Relaxed surfaces of GeBi2S4 (R-3m)

Miller indices refer to the conventional cell with roughly a = 4.0 Å, c = 37.8 Å. A slab's termination, or an adsorbate's site, needn't be the most stable one. Unless it was free, the lattice is the bulk crystal's, which may come from another functional.

A (0001) slab (2 Bi, 1 Ge and 4 S atoms), relaxed in r2SCAN+D4:
7
Lattice="3.974 0 0 -1.987 3.4415 0 0 0 24.1983" pbc="T T F"
S 0 0 7.233
Bi 0 2.294 8.678
S 1.987 1.147 10.58
Ge 0 0 12.099
S 0 2.294 13.618
Bi 1.987 1.147 15.52
S 0 0 16.966
